Relaxed point defects in NaCa2Zn2Ga9 (Immm)

Each is one defect in a periodic cell, named by the atoms that it adds and removes. Nearby atoms may have rearranged, and its site needn't be the most stable one. Unless it was free, the lattice is the bulk crystal's, which may come from another functional.

One interstitial H atom (Ca6Ga27HNa3Zn6), relaxed in r2SCAN with the lattice free:
43
Lattice="0 -9.625 0.0082 6.4354 -4.8071 -6.442 6.4354 4.8071 6.442" pbc="T T T"
Ga 6.47 -9.675 -6.346
Ga 6.47 -11.733 -4.553
Ga 6.47 -7.491 -4.545
Ca 4.335 -9.614 -3.87
Ca 8.605 -9.614 -3.87
Ca 6.47 -4.784 -2.616
Ga 2.168 -10.915 -2.058
Ga 10.772 -10.915 -2.058
Ga 6.47 -10.894 -1.975
Ga 2.164 -8.348 -2.015
Ga 10.776 -8.348 -2.015
Ga 6.47 -8.347 -1.891
Ga 4.311 -6.915 -1.918
Ga 8.629 -6.915 -1.918
Ga 4.327 -2.7 -1.892
Ga 8.614 -2.7 -1.892
Zn 6.47 -6.491 -0.089
Na 4.229 -9.66 -0.045
Na 8.711 -9.66 -0.045
Na 0.035 -9.533 0.02
Zn 2.203 -6.645 -0.019
Zn 10.737 -6.645 -0.019
Ga 4.296 -4.82 -0.02
Ga 8.644 -4.82 -0.02
Zn 2.242 -2.959 0.016
Zn 6.47 -3.018 -0.042
Zn 10.698 -2.959 0.016
Ga 6.47 -8.404 1.601
Ga 4.342 -6.931 1.832
Ga 8.598 -6.931 1.832
Ga 4.319 -2.692 1.873
Ga 8.621 -2.692 1.873
Ga 6.47 -1.304 1.913
Ga 2.183 -1.256 1.992
Ga 10.757 -1.256 1.992
Ga 2.19 1.291 1.984
Ga 10.751 1.291 1.984
Ca 6.47 -4.812 2.539
H 6.47 1.154 3.563
Ca 4.406 0.075 3.841
Ca 8.534 0.075 3.841
Ga 6.47 -2.095 4.545
Ga 6.47 2.213 4.931
